Relaxed structures from a DFT study of interstitial H near the interface of HfO2/SiO2 on Si0.5Ge0.5(001) strained to Si

They can include metastable forms and reference structures, such as a clean host or a free molecule. Learned potentials proposed many of the starting structures, and made any amorphous part.

A periodic cell (Ge40H5Hf33O130Si82, charge +1), relaxed in HSE06:
290
Lattice="10.8885 0 0 0 10.8885 0 1.0953 -0.3708 38.3968" pbc="T T T"
O 2.84 2.749 0.043
O 8.302 8.129 0.088
Si 9.455 9.269 0.133
Si 4.027 3.859 0.157
Si 1.962 7.058 0.227
Si 4.024 9.447 0.219
Si 1.591 1.736 0.268
Si 7.201 6.97 0.337
Si 7.476 1.806 0.424
Si 9.103 3.613 0.439
Si 0.194 8.104 1.428
Si 2.827 0.098 1.491
Si 5.639 2.752 1.537
Ge 5.589 8.231 1.519
Si 8.473 0.043 1.562
Si 3.016 5.492 1.563
Ge 0.059 2.791 1.67
Si 8.291 5.41 1.671
Si 4.245 1.389 2.898
Si 9.744 6.791 2.915
Ge 1.529 9.518 2.869
Ge 7.005 9.606 2.928
Ge 1.54 4.2 2.96
Ge 4.306 6.843 3.014
Ge 9.74 1.317 3.106
Ge 6.922 4.085 3.058
Si 5.578 0.042 4.321
Si 2.902 2.747 4.288
Si 2.914 8.23 4.336
Si 8.377 8.173 4.275
Si 8.351 2.736 4.415
Si 0.138 5.483 4.378
Ge 0.251 10.836 4.443
Ge 5.624 5.488 4.477
Ge 1.52 6.866 5.71
Si 4.256 9.581 5.74
Ge 1.605 1.415 5.792
Ge 6.966 1.363 5.756
Ge 4.183 4.095 5.777
Si 9.714 4.097 5.786
Ge 7.068 6.865 5.802
Ge 9.657 9.509 5.778
Si 2.821 5.481 7.125
Si 5.649 8.257 7.128
Si 2.945 0.029 7.181
Si 8.349 0.032 7.166
Ge 5.588 2.733 7.179
Si 11.053 2.731 7.182
Si 8.401 5.46 7.192
Ge 11.053 8.17 7.202
Si 4.057 7.034 8.346
Ge 4.265 1.371 8.636
Si 9.708 1.352 8.566
Ge 1.547 4.106 8.583
Ge 7.049 4.054 8.573
Ge 9.706 6.801 8.649
Ge 1.543 9.583 8.584
Ge 7.029 9.553 8.593
H 4.798 5.994 9.313
Ge 5.684 0.03 10.04
Si 11.001 -0.013 9.971
Si 8.374 2.667 9.984
Si 2.95 2.798 9.994
Si 2.904 8.224 9.994
Si 8.374 8.201 10.025
Ge 11.078 5.43 10.065
Si 5.833 5.217 10.24
Ge 1.554 1.364 11.246
Ge 9.634 4.057 11.424
Ge 1.598 6.835 11.427
Ge 4.319 9.52 11.416
Ge 7.05 1.376 11.514
Si 4.284 4.032 11.531
Ge 7.03 6.847 11.453
Si 9.697 9.534 11.452
Si 2.938 0.082 12.656
Ge 11.053 2.625 12.719
Si 2.99 5.51 12.836
Si 11.069 8.178 12.808
Si 8.348 -0.069 12.924
Si 5.643 2.696 12.935
Si 8.335 5.453 12.857
Ge 5.659 8.172 12.937
Ge 1.565 4.063 14.016
Ge 1.63 9.6 14.041
Si 4.25 1.278 14.194
Si 9.723 6.815 14.188
Ge 9.75 1.271 14.266
Ge 6.976 4.112 14.336
Ge 4.213 6.866 14.4
Ge 7.044 9.51 14.492
Si 2.646 2.501 15.386
Si 10.92 5.207 15.365
Si 0.553 0.178 15.523
Si 8.714 2.963 15.511
Si 3.269 8.779 15.544
Si 5.066 10.41 15.543
Si 5.854 5.762 15.675
Si 8.277 7.822 15.784
O 1.563 1.396 15.902
O 9.83 4.094 15.931
O 7.07 6.77 16.063
H 0.787 5.842 16.462
O 3.085 3.299 16.722
O 8.18 2.2 16.839
H 5.314 -0.002 16.932
O 11.225 10.259 16.924
O 2.504 8.673 17.007
O 5.134 5.422 17.082
O 8.963 8.058 17.253
Si 1.309 9.364 17.89
O 6.5 3.559 18.214
Si 7.879 2.723 18.346
Si 2.609 3.364 18.275
O 10.071 5.903 18.316
O 1.094 3.976 18.379
Si 5.333 4.641 18.478
Si 9.823 7.488 18.526
O 11.257 8.233 18.544
O 9.253 3.473 18.799
O 2.683 1.879 18.873
O 3.844 4.187 18.953
Si 10.534 4.485 18.977
O 1.996 10.251 19.044
O 7.467 1.51 19.296
O 5.958 5.565 19.64
Si 2.092 0.761 19.865
O 9.039 7.745 19.941
O 0.591 1.272 20.222
O 6.688 10.078 20.298
O 10.75 4.721 20.542
Si 7.554 0.547 20.581
O 9.151 0.269 20.75
O 2.967 0.606 21.2
Si 6.409 5.19 21.155
Si 10.408 1.036 21.384
O 7.85 4.532 21.407
Si 9.225 7.992 21.543
Hf 6.022 8.808 21.636
O 5.304 4.164 21.779
O 6.407 6.668 21.837
O 10.396 8.945 21.91
O 7.103 1.206 21.971
O 3.279 5.769 21.998
O 10.054 2.42 22.222
Hf 9.739 4.47 22.162
O 4.177 8.238 22.192
O 9.339 6.579 22.385
O 7.886 8.57 22.361
O 2.877 3.16 22.51
Si 3.911 4.381 22.534
O 1.584 7.711 22.474
O 11.048 0.279 22.663
Si 3.045 7.2 22.696
O 5.433 10.273 22.908
Hf 3.167 1.048 23.121
Hf 0.722 9.24 23.449
O 11.304 4.817 23.475
O 2.615 9.968 23.606
Hf 7.608 6.652 23.659
Hf 6.604 0.858 23.863
O 4.921 1.954 23.908
O 1.603 1.827 24.046
O 3.863 4.617 24.184
O 6.498 5.027 24.152
Hf 10.458 1.549 24.283
O 8.429 1.997 24.331
O 8.881 4.878 24.267
O 3.379 7.227 24.367
O 5.907 7.627 24.367
Hf 1.866 3.839 24.506
Hf 4.466 9.207 24.457
O 11.489 7.836 24.982
Hf 10.452 6.041 25.061
O 8.76 7.453 25.11
O 10.663 10.617 25.061
O 6.242 10.166 25.225
Hf 7.523 3.621 25.342
Hf 5.069 5.934 25.317
O 3.734 0.346 25.386
O 11.027 3.077 25.585
O 1.403 5.494 25.784
O 6.601 1.689 25.861
Hf 4.565 2.204 26.04
O 2.737 3.014 26.218
O 5.61 4.022 26.256
Hf 2.181 7.327 26.335
O 3.733 8.787 26.352
O 6.725 6.279 26.652
O 3.781 6.041 26.834
O 8.632 9.776 26.848
O 9.813 6.004 26.934
Hf 6.849 -0.239 27.087
Hf 8.327 7.591 27.11
Hf 10.551 10.435 27.114
O 1.48 0.782 27.181
O 8.011 3.763 27.237
O 1.304 9.128 27.196
Hf 3.042 10.482 27.235
O 9.953 1.465 27.365
Hf 0.96 2.72 27.485
O 4.715 0.904 27.672
O 6.534 8.825 27.887
Hf 6.535 4.927 28.221
O 10 7.941 28.347
O 1.964 6.907 28.391
O 7.286 1.145 28.512
O 10.411 3.92 28.529
O 2.267 3.792 28.644
Hf 8.897 2.505 28.703
O 4.933 3.682 28.787
Hf 3.401 5.476 28.813
O 8.05 6.181 28.871
Hf 9.982 5.865 29.071
O 5.242 6.4 29.171
O 2.794 9.724 29.194
O 10.647 10.335 29.194
Hf 0.857 8.518 29.299
Hf 5.621 1.889 29.525
O 0.948 1.874 29.684
O 7.321 3.471 29.734
Hf 5.798 8.336 29.714
O 5.428 10.484 29.968
O 3.758 1.512 30.226
O 11.089 6.945 30.44
Hf 2.383 2.975 30.524
O 9.291 1.877 30.594
O 2.922 5.113 30.7
O 7.408 8.22 30.701
Hf 3.634 10.37 30.841
Hf 10.918 0.491 30.904
O 9.567 4.651 31.082
O 4.439 8.485 31.218
O 0.931 9.364 31.208
O 5.882 2.498 31.571
Hf 7.954 3.243 31.718
O 1.973 0.853 31.927
O 1.093 3.693 31.984
Si 10.613 4.498 32.29
Si 7.742 8.415 32.265
O 3.537 3.394 32.386
O 7.104 4.924 32.415
O 9.199 7.854 32.531
Hf 11.187 7.868 32.458
O 9.907 0.1 32.602
O 2.426 7.22 32.585
O 7.491 9.958 32.646
Si 4.855 2.605 32.835
Hf 2.544 5.194 32.773
O 11.269 5.815 32.939
O 7.844 1.714 32.965
O 3.248 9.847 33.021
O 6.536 7.596 33.081
Si 8.439 0.252 33.246
O 4.277 1.131 33.218
Si 2.773 0.478 33.311
O 4.762 5.958 33.27
Hf 4.09 7.96 33.275
O 9.813 3.582 33.402
Si 6.409 5.947 33.415
O 5.45 3.318 34.178
O 11.219 8.71 34.262
O 1.949 0.782 34.63
O 2.466 5.213 34.74
O 7.217 5.85 34.832
O 8.292 0.068 34.871
Si 10.017 3.43 35.054
O 3.455 7.627 35.142
O 11.537 2.877 35.422
O 8.827 2.504 35.596
O 9.665 4.905 35.599
O 9.296 7.457 35.59
O 3.511 2.528 35.676
Si 5.134 2.791 35.697
Si 10.79 8.134 35.691
O 6.224 1.573 35.837
Si 1.982 1.945 35.762
Si 8.52 6.053 35.784
Si 2.48 6.465 35.751
Si 7.834 1.245 35.87
O 11.868 6.995 36.073
O 10.832 9.21 36.946
O 5.46 3.78 36.96
O 1.898 1.236 37.221
O 2.905 5.892 37.22
O 7.905 5.967 37.289
O 8.146 0.785 37.382
H 5.723 9.623 37.375
H 10.68 3.667 37.511
O 3.987 7.967 38.228

A periodic cell (Ge40H5Hf33O130Si82, net moment 1 μB), relaxed in HSE06:
290
Lattice="10.8885 0 0 0 10.8885 0 1.0953 -0.3708 38.3968" pbc="T T T"
O 2.847 2.711 0.011
O 8.308 8.097 0.067
Si 9.453 9.244 0.146
Si 4.023 3.83 0.166
Si 1.96 7.034 0.244
Si 4.026 9.417 0.237
Si 1.594 1.709 0.271
Si 7.205 6.945 0.349
Si 7.468 1.782 0.443
Si 9.097 3.588 0.457
Si 0.191 8.082 1.446
Si 2.824 0.07 1.505
Ge 5.592 8.198 1.536
Si 8.463 0.012 1.572
Si 5.628 2.724 1.553
Si 3.009 5.457 1.573
Ge 0.067 2.772 1.674
Si 8.291 5.388 1.692
Si 4.239 1.358 2.92
Si 9.749 6.765 2.939
Ge 1.526 9.495 2.884
Ge 7.003 9.574 2.948
Ge 1.538 4.174 2.983
Ge 4.304 6.805 3.023
Ge 9.745 1.29 3.099
Ge 6.903 4.069 3.067
Si 5.572 0 4.347
Si 2.904 2.724 4.316
Si 8.37 8.14 4.303
Si 2.909 8.194 4.346
Si 8.346 2.711 4.401
Si 0.154 5.471 4.415
Ge 5.607 5.454 4.516
Ge 0.246 10.815 4.46
Ge 6.981 1.333 5.746
Ge 1.598 1.39 5.813
Ge 4.17 4.059 5.826
Si 9.691 4.077 5.773
Ge 1.571 6.82 5.756
Ge 7.047 6.85 5.833
Si 4.258 9.518 5.759
Ge 9.664 9.475 5.793
Si 2.936 -0.033 7.18
Si 8.344 0.001 7.181
Ge 5.62 2.695 7.194
Si 11.002 2.706 7.173
Si 8.378 5.42 7.209
Si 2.875 5.476 7.227
Ge 11.07 8.14 7.221
Si 5.592 8.177 7.199
Ge 1.448 4.111 8.54
Ge 4.277 1.296 8.598
Si 9.683 1.338 8.577
Ge 6.981 4.09 8.613
Si 4.257 6.802 8.593
Ge 9.681 6.796 8.646
Ge 7.018 9.512 8.582
Ge 1.545 9.552 8.614
H 4.108 4.009 8.865
Si 3.179 3.038 9.773
Ge 5.681 -0.007 10.049
Si 11.044 0.032 9.995
Si 8.342 2.689 9.982
Si 5.574 5.438 10.007
Si 2.942 8.175 9.979
Si 8.372 8.208 10.048
Ge 11.051 5.433 10.082
Ge 1.679 1.506 11.096
Ge 9.617 4.056 11.428
Ge 1.595 6.847 11.428
Ge 6.973 6.804 11.372
Ge 4.291 9.511 11.421
Si 9.707 9.57 11.434
Ge 7.024 1.391 11.504
Si 4.327 4.145 11.527
Si 2.914 0.14 12.616
Ge 11.095 2.602 12.668
Si 8.301 5.48 12.836
Si 11.061 8.2 12.799
Si 8.345 -0.047 12.912
Si 5.632 2.755 12.915
Si 2.976 5.522 12.858
Ge 5.677 8.168 12.921
Ge 1.537 4.072 14.007
Ge 1.63 9.634 14.01
Si 4.242 1.318 14.155
Ge 9.759 1.303 14.236
Si 9.701 6.833 14.165
Ge 6.976 4.134 14.329
Ge 4.205 6.9 14.392
Ge 7.036 9.53 14.472
Si 10.9 5.227 15.348
Si 2.636 2.519 15.372
Si 0.553 0.201 15.51
Si 8.718 2.988 15.499
Si 3.271 8.822 15.525
Si 5.062 10.458 15.512
Si 5.849 5.788 15.668
Si 8.266 7.842 15.774
O 1.571 1.406 15.917
O 9.821 4.12 15.955
O 7.062 6.793 16.083
H 0.765 5.872 16.444
O 3.09 3.308 16.719
O 8.187 2.216 16.835
H 5.315 0.043 16.903
O 11.216 10.281 16.918
O 2.506 8.707 16.998
O 5.14 5.431 17.084
O 8.959 8.071 17.252
Si 1.305 9.385 17.871
O 6.502 3.562 18.236
Si 7.886 2.732 18.336
Si 2.615 3.377 18.264
O 10.074 5.919 18.332
O 1.098 3.987 18.384
Si 5.334 4.65 18.47
Si 9.825 7.506 18.514
O 11.257 8.254 18.542
O 9.255 3.483 18.812
O 2.687 1.897 18.882
O 3.847 4.196 18.956
Si 10.537 4.496 18.97
O 1.985 10.264 19.044
O 7.486 1.515 19.295
O 5.955 5.572 19.645
Si 2.089 0.773 19.856
O 9.045 7.759 19.943
O 0.589 1.288 20.226
O 6.692 10.087 20.302
O 10.754 4.722 20.542
Si 7.558 0.557 20.579
O 9.152 0.27 20.771
O 2.96 0.613 21.198
Si 6.405 5.191 21.152
Si 10.413 1.042 21.387
O 7.848 4.539 21.421
Si 9.226 7.995 21.541
Hf 6.025 8.807 21.625
O 5.303 4.164 21.784
O 6.401 6.667 21.844
O 10.389 8.95 21.932
O 7.098 1.217 21.969
O 3.279 5.773 22.002
O 10.056 2.423 22.233
Hf 9.743 4.474 22.153
O 4.181 8.242 22.21
O 9.341 6.582 22.388
O 7.881 8.567 22.36
O 2.872 3.166 22.514
Si 3.91 4.383 22.535
O 1.586 7.717 22.479
O 11.062 0.286 22.665
Si 3.046 7.203 22.702
O 5.444 10.268 22.906
Hf 3.161 1.051 23.113
O 11.304 4.819 23.479
Hf 0.724 9.245 23.454
O 2.62 9.972 23.609
Hf 7.607 6.647 23.655
Hf 6.604 0.859 23.857
O 4.917 1.95 23.906
O 1.605 1.83 24.053
O 3.864 4.617 24.187
O 6.498 5.023 24.157
Hf 10.459 1.553 24.283
O 8.43 1.995 24.334
O 8.881 4.878 24.274
O 3.377 7.226 24.373
O 5.909 7.622 24.378
Hf 1.867 3.841 24.508
Hf 4.471 9.205 24.454
O 11.489 7.838 24.986
Hf 10.451 6.043 25.06
O 8.757 7.452 25.112
O 10.664 10.619 25.062
O 6.245 10.166 25.224
Hf 7.525 3.62 25.344
Hf 5.07 5.932 25.321
O 3.736 0.343 25.394
O 11.027 3.077 25.588
O 1.402 5.495 25.787
O 6.6 1.688 25.859
Hf 4.564 2.2 26.039
O 2.739 3.014 26.221
O 5.611 4.019 26.261
Hf 2.183 7.327 26.338
O 3.735 8.785 26.353
O 6.726 6.276 26.658
O 3.781 6.038 26.837
O 9.812 6.004 26.935
O 8.634 9.774 26.85
Hf 6.851 -0.239 27.085
Hf 8.328 7.588 27.112
Hf 10.553 10.434 27.116
O 1.482 0.779 27.182
O 8.013 3.761 27.239
O 1.306 9.127 27.2
Hf 3.045 10.479 27.239
O 9.955 1.462 27.368
Hf 0.962 2.717 27.487
O 4.719 0.902 27.675
O 6.532 8.827 27.888
Hf 6.537 4.923 28.225
O 1.969 6.908 28.394
O 10 7.939 28.35
O 7.288 1.144 28.511
O 10.413 3.918 28.529
O 2.267 3.791 28.645
Hf 8.9 2.503 28.707
O 4.935 3.682 28.793
Hf 3.403 5.474 28.818
O 8.051 6.178 28.874
Hf 9.982 5.861 29.075
O 5.244 6.399 29.173
O 2.796 9.723 29.2
O 10.649 10.333 29.195
Hf 0.857 8.514 29.304
Hf 5.623 1.886 29.529
O 0.948 1.871 29.682
O 7.324 3.468 29.736
Hf 5.797 8.335 29.717
O 5.434 10.486 29.973
O 3.758 1.51 30.222
O 11.092 6.938 30.438
Hf 2.384 2.972 30.525
O 9.295 1.873 30.594
O 2.924 5.107 30.701
O 7.407 8.213 30.701
Hf 3.64 10.369 30.847
Hf 10.919 0.487 30.908
O 9.568 4.648 31.08
O 4.441 8.483 31.219
O 0.924 9.358 31.211
O 5.88 2.497 31.571
Hf 7.956 3.239 31.726
O 1.973 0.845 31.922
O 1.092 3.687 31.983
Si 10.611 4.491 32.291
Si 7.742 8.405 32.266
O 3.536 3.386 32.385
O 7.103 4.92 32.415
O 9.2 7.842 32.524
Hf 11.188 7.862 32.469
O 9.906 0.096 32.6
O 2.426 7.213 32.584
O 7.495 9.949 32.645
Si 4.855 2.598 32.838
Hf 2.544 5.187 32.78
O 11.269 5.807 32.939
O 7.839 1.702 32.956
O 3.243 9.839 33.019
O 6.537 7.588 33.082
Si 8.439 0.244 33.249
O 4.276 1.118 33.201
Si 2.77 0.471 33.311
O 4.762 5.952 33.268
Hf 4.087 7.952 33.283
O 9.808 3.572 33.396
Si 6.409 5.939 33.42
O 5.449 3.307 34.179
O 11.208 8.706 34.265
O 1.943 0.773 34.625
O 2.471 5.205 34.739
O 7.214 5.84 34.834
O 8.29 0.061 34.871
Si 10.014 3.419 35.056
O 3.451 7.616 35.141
O 11.534 2.865 35.413
O 8.817 2.494 35.582
O 9.664 4.897 35.587
O 9.289 7.446 35.582
O 3.506 2.516 35.658
Si 5.13 2.778 35.704
Si 10.782 8.124 35.698
O 6.22 1.557 35.827
Si 1.979 1.931 35.766
Si 8.517 6.041 35.793
Si 2.477 6.453 35.76
Si 7.831 1.234 35.878
O 11.86 6.977 36.052
O 5.459 3.765 36.962
O 10.833 9.193 36.952
O 1.897 1.216 37.215
O 2.893 5.881 37.224
O 7.907 5.944 37.293
O 8.147 0.778 37.383
H 5.721 9.592 37.388
H 10.647 3.635 37.514
O 3.994 7.934 38.23

A periodic cell (Ge40H4Hf33O130Si82), relaxed in r2SCAN:
289
Lattice="10.8885 0 0 0 10.8885 0 1.0953 -0.3708 38.3968" pbc="T T T"
O 2.845 2.742 0.007
O 8.312 8.115 0.056
Si 9.461 9.263 0.143
Si 4.033 3.855 0.164
Si 1.973 7.049 0.242
Si 4.036 9.434 0.236
Si 1.593 1.734 0.272
Si 7.211 6.959 0.35
Si 7.484 1.801 0.429
Si 9.116 3.611 0.44
Si 0.205 8.101 1.439
Si 2.828 0.086 1.502
Si 5.645 2.745 1.543
Ge 5.602 8.219 1.536
Si 8.476 0.036 1.572
Si 3.026 5.483 1.579
Ge 0.071 2.79 1.68
Si 8.306 5.402 1.687
Si 4.251 1.38 2.911
Si 9.764 6.784 2.937
Ge 1.533 9.511 2.893
Ge 7.014 9.597 2.948
Ge 1.55 4.193 2.981
Ge 4.316 6.836 3.034
Ge 9.748 1.312 3.113
Ge 6.926 4.079 3.072
Si 5.582 0.026 4.344
Si 2.913 2.742 4.309
Si 8.39 8.165 4.294
Si 8.355 2.724 4.428
Si 0.169 5.486 4.413
Si 2.919 8.219 4.36
Ge 5.632 5.479 4.501
Ge 0.249 10.834 4.462
Ge 6.975 1.346 5.774
Ge 1.609 1.409 5.809
Ge 4.187 4.086 5.806
Si 9.723 4.089 5.796
Ge 1.57 6.842 5.766
Ge 7.085 6.858 5.815
Ge 9.666 9.496 5.803
Si 4.258 9.567 5.766
Si 2.946 0.023 7.195
Si 8.336 0.004 7.2
Ge 5.615 2.735 7.191
Si 11.054 2.727 7.194
Si 8.4 5.442 7.201
Si 2.896 5.495 7.202
Ge 5.634 8.217 7.222
Ge 11.073 8.16 7.219
Ge 4.272 1.374 8.637
Si 9.693 1.36 8.575
Ge 1.551 4.107 8.58
Ge 6.997 4.113 8.607
Si 4.255 6.797 8.61
Ge 1.568 9.56 8.608
Si 7.042 9.563 8.615
Ge 9.692 6.809 8.652
Ge 5.699 0.013 10.025
Si 11.005 -0.014 9.972
Si 8.343 2.7 9.977
Si 2.948 2.806 9.998
Si 5.595 5.448 10.006
Si 2.94 8.174 9.987
Si 8.348 8.219 10.024
Ge 11.079 5.442 10.063
Ge 1.548 1.374 11.243
Ge 9.624 4.071 11.413
Ge 6.972 6.818 11.388
Ge 1.586 6.857 11.435
Ge 4.308 9.52 11.408
Si 9.685 9.546 11.449
Ge 7.035 1.392 11.502
Si 4.298 4.114 11.457
Si 2.931 0.09 12.645
Ge 11.046 2.644 12.712
Si 2.973 5.513 12.825
Si 8.304 5.475 12.816
Si 11.054 8.193 12.811
Si 8.338 -0.046 12.919
Si 5.623 2.746 12.884
Ge 5.668 8.174 12.914
Ge 1.552 4.077 14.023
Ge 1.621 9.613 14.039
Si 4.245 1.314 14.163
Si 9.693 6.824 14.17
Ge 9.744 1.29 14.262
Ge 6.969 4.127 14.312
Ge 4.207 6.878 14.382
Ge 7.032 9.525 14.481
Si 2.639 2.512 15.377
Si 10.899 5.226 15.356
Si 0.546 0.192 15.519
Si 8.702 2.984 15.498
Si 3.266 8.79 15.534
Si 5.054 10.44 15.523
Si 5.843 5.77 15.657
Si 8.258 7.834 15.772
O 1.566 1.402 15.927
O 9.817 4.111 15.958
O 7.052 6.781 16.084
H 0.761 5.875 16.451
O 3.1 3.301 16.724
O 8.16 2.221 16.834
H 5.292 0.031 16.916
O 11.21 10.271 16.93
O 2.498 8.681 17.009
O 5.131 5.41 17.074
O 8.949 8.064 17.254
Si 1.297 9.368 17.881
Si 7.875 2.722 18.346
Si 2.614 3.365 18.269
O 6.49 3.555 18.267
O 10.054 5.9 18.327
O 1.09 3.967 18.377
Si 5.323 4.651 18.477
Si 9.811 7.491 18.517
O 11.246 8.236 18.553
O 9.253 3.458 18.824
O 2.697 1.882 18.883
O 3.834 4.2 18.968
Si 10.531 4.48 18.97
O 1.98 10.248 19.054
O 7.48 1.49 19.288
O 5.944 5.589 19.641
Si 2.092 0.762 19.862
O 9.025 7.743 19.945
O 0.593 1.292 20.226
O 6.694 10.071 20.312
O 10.765 4.723 20.542
Si 7.56 0.545 20.583
O 9.156 0.259 20.77
Si 6.413 5.192 21.143
O 2.963 0.595 21.207
Si 10.415 1.039 21.388
O 7.861 4.535 21.396
Si 9.227 7.995 21.542
Hf 6.028 8.803 21.645
O 5.317 4.153 21.776
O 6.415 6.664 21.848
O 10.403 8.951 21.899
O 7.103 1.215 21.973
O 3.288 5.76 21.993
O 10.055 2.422 22.233
Hf 9.75 4.47 22.151
O 4.176 8.235 22.208
O 9.35 6.583 22.395
O 7.892 8.577 22.378
O 2.878 3.148 22.503
Si 3.92 4.367 22.527
O 1.579 7.694 22.48
O 11.066 0.281 22.667
Si 3.044 7.187 22.698
O 5.421 10.282 22.905
Hf 3.176 1.038 23.122
Hf 0.72 9.234 23.448
O 11.321 4.819 23.471
O 2.611 9.958 23.615
Hf 7.616 6.644 23.662
Hf 6.607 0.855 23.863
O 4.932 1.964 23.913
O 1.615 1.815 24.063
O 6.501 5.016 24.147
O 3.869 4.605 24.183
Hf 10.461 1.541 24.289
O 8.435 1.986 24.334
O 8.89 4.871 24.275
O 3.378 7.212 24.373
O 5.911 7.624 24.366
Hf 1.873 3.831 24.501
Hf 4.466 9.199 24.454
O 11.492 7.83 24.986
Hf 10.46 6.034 25.062
O 8.764 7.458 25.115
O 10.662 10.602 25.061
O 6.248 10.153 25.22
Hf 7.532 3.612 25.339
Hf 5.071 5.93 25.311
O 3.743 0.341 25.382
O 11.026 3.079 25.586
O 1.41 5.483 25.794
O 6.61 1.676 25.874
Hf 4.572 2.204 26.05
O 2.745 3.012 26.226
O 5.617 4.017 26.256
Hf 2.185 7.32 26.337
O 3.744 8.776 26.357
O 6.731 6.276 26.649
O 3.79 6.028 26.835
O 9.819 5.997 26.936
O 8.631 9.772 26.851
Hf 6.846 -0.242 27.085
Hf 8.328 7.589 27.111
Hf 10.55 10.421 27.116
O 1.483 0.777 27.174
O 8.026 3.76 27.231
O 1.309 9.121 27.195
Hf 3.048 10.477 27.23
O 9.952 1.455 27.358
Hf 0.967 2.717 27.484
O 4.72 0.89 27.678
O 6.523 8.817 27.883
Hf 6.538 4.917 28.217
O 10.002 7.947 28.347
O 1.972 6.905 28.397
O 7.295 1.135 28.518
O 10.418 3.916 28.528
O 2.27 3.793 28.644
Hf 8.905 2.497 28.703
O 4.934 3.668 28.777
Hf 3.407 5.474 28.818
O 8.052 6.174 28.874
Hf 9.984 5.856 29.078
O 5.253 6.389 29.173
O 2.798 9.723 29.192
O 10.648 10.336 29.2
Hf 0.862 8.514 29.305
Hf 5.627 1.882 29.531
O 0.953 1.869 29.671
O 7.327 3.472 29.729
Hf 5.795 8.328 29.714
O 5.44 10.485 29.985
O 3.758 1.508 30.221
O 11.096 6.939 30.441
Hf 2.385 2.971 30.524
O 9.307 1.883 30.597
O 2.936 5.114 30.705
O 7.41 8.201 30.693
Hf 3.636 10.364 30.844
Hf 10.927 0.492 30.91
O 9.563 4.669 31.06
O 4.431 8.47 31.211
O 0.945 9.363 31.214
O 5.876 2.51 31.564
Hf 7.956 3.246 31.72
O 1.973 0.86 31.925
O 1.082 3.691 31.973
Si 10.603 4.505 32.278
Si 7.737 8.403 32.262
O 3.527 3.382 32.396
O 7.102 4.929 32.402
O 9.198 7.842 32.529
Hf 11.19 7.87 32.47
O 9.906 0.094 32.6
O 2.419 7.214 32.584
O 7.487 9.952 32.631
Si 4.857 2.604 32.84
Hf 2.538 5.186 32.782
O 7.83 1.705 32.949
O 11.259 5.814 32.946
O 3.239 9.839 33.019
O 6.526 7.591 33.08
Si 8.432 0.246 33.242
O 4.287 1.119 33.208
Si 2.774 0.477 33.312
O 4.75 5.944 33.264
Hf 4.082 7.953 33.281
O 9.785 3.58 33.373
Si 6.399 5.938 33.416
O 5.461 3.323 34.175
O 11.217 8.72 34.262
O 1.948 0.776 34.63
O 2.464 5.197 34.744
O 7.206 5.839 34.832
O 8.284 0.064 34.865
Si 10.004 3.431 35.037
O 3.442 7.614 35.139
O 11.528 2.876 35.385
O 8.804 2.51 35.571
O 9.668 4.914 35.569
O 9.28 7.465 35.572
O 3.505 2.54 35.651
Si 5.132 2.798 35.702
Si 10.778 8.136 35.694
O 6.213 1.566 35.832
Si 1.976 1.951 35.758
Si 8.514 6.052 35.786
Si 2.467 6.45 35.764
Si 7.826 1.241 35.873
O 11.847 6.976 36.052
O 10.837 9.211 36.944
O 5.464 3.792 36.955
O 1.886 1.251 37.217
O 2.891 5.881 37.228
O 7.912 5.952 37.292
O 8.159 0.779 37.375
H 5.738 9.617 37.393
H 10.687 3.658 37.504
O 4.014 7.943 38.208
